Relaxed surfaces of Ta2GeC (P63/mmc)

Miller indices refer to the conventional cell with roughly a = 3.2 Å, c = 12.8 Å. A slab's termination, or an adsorbate's site, needn't be the most stable one. Unless it was free, the lattice is the bulk crystal's, which may come from another functional.

A (10-10) slab (8 C, 8 Ge and 16 Ta atoms), relaxed in RPBE:
32
Lattice="3.2681 0 0 0 12.5931 0 0 0 27.1646" pbc="T T F"
Ge 1.634 3.148 7.447
Ta 0 1.258 8.58
Ta 0 5.038 8.58
C 1.634 0.004 9.276
C 1.634 6.292 9.276
Ge 0 3.148 10.347
Ta 0 7.346 10.318
Ta 0 11.543 10.318
Ge 1.634 9.445 10.978
Ta 1.634 1.222 11.285
Ta 1.634 5.075 11.285
C 0 0.019 12.191
C 0 6.278 12.191
Ta 1.634 7.481 13.098
Ta 1.634 11.409 13.098
Ge 1.634 3.148 13.185
Ge 0 9.445 13.979
Ta 0 1.185 14.067
Ta 0 5.112 14.067
C 1.634 6.315 14.974
C 1.634 12.574 14.974
Ta 0 7.518 15.879
Ta 0 11.371 15.879
Ge 0 3.148 16.187
Ta 1.634 1.05 16.847
Ta 1.634 5.247 16.847
Ge 1.634 9.445 16.817
C 0 6.301 17.888
C 0 12.589 17.888
Ta 1.634 7.555 18.585
Ta 1.634 11.335 18.585
Ge 0 9.445 19.717

A (10-10) slab with O added as an adsorbate (16 C, 16 Ge, 1 O and 32 Ta atoms), relaxed in RPBE with the first 32 atoms held:
65
Lattice="6.5363 0 0 0 12.5931 0 0 0 27.1646" pbc="T T F"
Ge 1.634 3.148 6.197
Ge 4.902 3.148 6.197
Ta 0 1.258 7.33
Ta 3.268 1.258 7.33
Ta 0 5.038 7.33
Ta 3.268 5.038 7.33
C 1.634 0.004 8.026
C 4.902 0.004 8.026
C 1.634 6.292 8.026
C 4.902 6.292 8.026
Ge 0 3.148 9.097
Ge 3.268 3.148 9.097
Ta 0 7.346 9.068
Ta 3.268 7.346 9.068
Ta 0 11.543 9.068
Ta 3.268 11.543 9.068
Ge 1.634 9.445 9.728
Ge 4.902 9.445 9.728
Ta 1.634 1.222 10.035
Ta 4.902 1.222 10.035
Ta 1.634 5.075 10.035
Ta 4.902 5.075 10.035
C 0 0.019 10.941
C 3.268 0.019 10.941
C 0 6.278 10.941
C 3.268 6.278 10.941
Ta 1.634 7.481 11.848
Ta 4.902 7.481 11.848
Ta 1.634 11.409 11.848
Ta 4.902 11.409 11.848
Ge 1.634 3.148 11.935
Ge 4.902 3.148 11.935
Ge 0.006 9.447 12.749
Ge 3.262 9.447 12.749
Ta 3.27 1.183 12.805
Ta 6.534 1.183 12.805
Ta 3.27 5.116 12.812
Ta 6.535 5.116 12.812
C 1.634 6.309 13.724
C 4.902 6.321 13.71
C 1.634 12.585 13.71
C 4.902 12.566 13.716
Ta 3.274 7.5 14.628
Ta 6.53 7.5 14.628
Ta 0.013 11.388 14.631
Ta 3.254 11.388 14.631
Ge 3.272 3.152 14.882
Ge 6.532 3.152 14.882
Ge 4.902 9.432 15.549
Ta 1.634 1.091 15.564
Ta 4.902 1.071 15.57
Ta 1.634 5.209 15.577
Ta 4.902 5.207 15.563
Ge 1.634 9.388 15.739
C 3.29 0.043 16.612
C 6.514 0.043 16.612
C 3.283 6.263 16.583
C 6.521 6.263 16.584
Ta 4.902 7.538 17.283
Ta 4.902 11.323 17.286
Ta 1.634 11.452 17.314
Ta 1.634 7.121 17.826
Ge 0.122 9.437 18.343
Ge 3.146 9.437 18.343
O 1.634 6.188 19.306

A (10-10) slab with O added as an adsorbate (16 C, 16 Ge, 1 O and 32 Ta atoms), relaxed in RPBE with the first 32 atoms held:
65
Lattice="6.5363 0 0 0 12.5931 0 0 0 27.1646" pbc="T T F"
Ge 1.634 3.148 6.197
Ge 4.902 3.148 6.197
Ta 0 1.258 7.33
Ta 3.268 1.258 7.33
Ta 0 5.038 7.33
Ta 3.268 5.038 7.33
C 1.634 0.004 8.026
C 4.902 0.004 8.026
C 1.634 6.292 8.026
C 4.902 6.292 8.026
Ge 0 3.148 9.097
Ge 3.268 3.148 9.097
Ta 0 7.346 9.068
Ta 3.268 7.346 9.068
Ta 0 11.543 9.068
Ta 3.268 11.543 9.068
Ge 1.634 9.445 9.728
Ge 4.902 9.445 9.728
Ta 1.634 1.222 10.035
Ta 4.902 1.222 10.035
Ta 1.634 5.075 10.035
Ta 4.902 5.075 10.035
C 0 0.019 10.941
C 3.268 0.019 10.941
C 0 6.278 10.941
C 3.268 6.278 10.941
Ta 1.634 7.481 11.848
Ta 4.902 7.481 11.848
Ta 1.634 11.409 11.848
Ta 4.902 11.409 11.848
Ge 1.634 3.148 11.935
Ge 4.902 3.148 11.935
Ge 0 9.446 12.71
Ge 3.268 9.446 12.733
Ta 0 1.188 12.813
Ta 3.268 1.184 12.818
Ta 0 5.108 12.81
Ta 3.268 5.113 12.818
C 1.62 6.313 13.718
C 4.916 6.313 13.718
C 1.629 12.576 13.718
C 4.907 12.576 13.718
Ta 0 7.53 14.622
Ta 3.268 7.512 14.608
Ta 0 11.356 14.617
Ta 3.268 11.377 14.625
Ge 3.268 3.149 14.939
Ge 0 3.157 14.939
Ta 1.63 1.055 15.587
Ta 4.907 1.055 15.587
Ta 1.658 5.254 15.595
Ta 4.878 5.254 15.595
Ge 1.643 9.432 15.57
Ge 4.894 9.432 15.57
C 0 6.295 16.529
C 3.268 0.008 16.634
C 0 12.56 16.592
C 3.268 6.324 16.677
Ta 1.651 11.311 17.31
Ta 4.885 11.311 17.31
Ta 1.583 7.579 17.357
Ta 4.953 7.579 17.358
Ge 3.268 9.471 18.478
O 0 7.937 18.735
Ge 0 9.868 19.034

A (10-10) slab (16 C, 16 Ge and 32 Ta atoms), relaxed in RPBE with the first 32 atoms held:
64
Lattice="6.5363 0 0 0 12.5931 0 0 0 27.1646" pbc="T T F"
Ge 1.634 3.148 6.197
Ge 4.902 3.148 6.197
Ta 0 1.258 7.33
Ta 3.268 1.258 7.33
Ta 0 5.038 7.33
Ta 3.268 5.038 7.33
C 1.634 0.004 8.026
C 4.902 0.004 8.026
C 1.634 6.292 8.026
C 4.902 6.292 8.026
Ge 0 3.148 9.097
Ge 3.268 3.148 9.097
Ta 0 7.346 9.068
Ta 3.268 7.346 9.068
Ta 0 11.543 9.068
Ta 3.268 11.543 9.068
Ge 1.634 9.445 9.728
Ge 4.902 9.445 9.728
Ta 1.634 1.222 10.035
Ta 4.902 1.222 10.035
Ta 1.634 5.075 10.035
Ta 4.902 5.075 10.035
C 0 0.019 10.941
C 3.268 0.019 10.941
C 0 6.278 10.941
C 3.268 6.278 10.941
Ta 1.634 7.481 11.848
Ta 4.902 7.481 11.848
Ta 1.634 11.409 11.848
Ta 4.902 11.409 11.848
Ge 1.634 3.148 11.935
Ge 4.902 3.148 11.935
Ge 0 9.445 12.727
Ge 3.268 9.445 12.727
Ta 0 1.183 12.814
Ta 3.268 1.183 12.814
Ta 0 5.113 12.814
Ta 3.268 5.113 12.814
C 1.634 6.318 13.719
C 4.902 6.317 13.719
C 1.634 12.572 13.718
C 4.902 12.572 13.719
Ta 0 7.518 14.627
Ta 3.268 7.518 14.626
Ta 0 11.372 14.626
Ta 3.268 11.372 14.626
Ge 0 3.149 14.942
Ge 3.268 3.149 14.942
Ta 1.634 1.052 15.59
Ta 4.902 1.051 15.591
Ta 1.634 5.246 15.592
Ta 4.902 5.246 15.592
Ge 1.634 9.445 15.566
Ge 4.902 9.445 15.565
C 0 6.3 16.634
C 3.268 6.3 16.634
C 3.269 12.591 16.633
C 6.536 12.591 16.633
Ta 1.634 7.556 17.332
Ta 4.902 7.556 17.332
Ta 1.634 11.336 17.331
Ta 4.902 11.334 17.332
Ge 0.001 9.446 18.455
Ge 3.267 9.446 18.455
